Relaxed surfaces of CrZn3Cs4O8 (P-4)

Miller indices refer to the conventional cell with roughly a = 6.0 Å, c = 8.3 Å. A slab's termination, or an adsorbate's site, needn't be the most stable one. Unless it was free, the lattice is the bulk crystal's, which may come from another functional.

A (001) slab (4 Cr, 16 Cs, 32 O and 12 Zn atoms), relaxed in r2SCAN with the first 30 atoms held:
64
Lattice="6.2034 0 0 0 12.4067 0 0 0 32.1058" pbc="T T F"
Zn 3.102 0 12.592
Zn 3.102 6.203 12.592
O 2.451 1.625 13.009
O 3.753 4.578 13.009
O 2.451 7.829 13.009
O 3.753 10.782 13.009
Cs 0 0 14.16
Zn 3.102 3.102 14.16
Cs 0 6.203 14.16
Zn 3.102 9.305 14.16
O 4.578 2.451 15.31
O 1.625 3.753 15.31
O 4.578 8.654 15.31
O 1.625 9.956 15.31
Zn 0 3.102 15.728
Zn 0 9.305 15.728
Cs 3.102 0 16.053
Cs 3.102 6.203 16.053
O 0.523 1.252 17.153
O 5.68 4.951 17.153
O 0.523 7.456 17.153
O 5.68 11.154 17.153
Cr 0 0 18.091
Cs 3.102 3.102 18.091
Cr 0 6.203 18.091
Cs 3.102 9.305 18.091
O 4.951 0.523 19.03
O 1.252 5.68 19.03
O 4.951 6.727 19.03
O 1.252 11.883 19.03
Cs 3.102 0 8.493
O 0.571 1.212 9.227
O 5.632 11.195 9.227
O 5.776 4.92 9.365
O 0.428 7.486 9.365
Cr 0 0 10.168
Cs 3.163 3.629 10.272
Cr 0 6.203 10.267
Cs 3.041 8.778 10.272
O 4.948 0.575 11.087
O 1.255 11.832 11.087
O 1.294 5.765 11.228
O 4.909 6.642 11.228
Cs 0.042 3.089 12.24
Cs 6.161 9.318 12.24
Cs 0.028 2.956 20.088
Cs 6.175 9.451 20.088
Zn 3.102 6.203 20.533
O 3.777 4.567 20.841
O 2.426 7.84 20.841
Zn 3.102 0 20.949
O 2.414 1.632 21.171
O 3.789 10.775 21.171
Cs 0 6.203 21.792
Zn 3.188 3.176 22.122
Zn 3.015 9.231 22.122
Cs 0 0 22.67
O 4.787 2.647 23.181
O 1.743 4.067 23.234
O 4.461 8.34 23.234
O 1.416 9.76 23.181
Zn 0.167 3.329 23.396
Zn 6.036 9.078 23.396
Cs 3.102 6.203 24.427
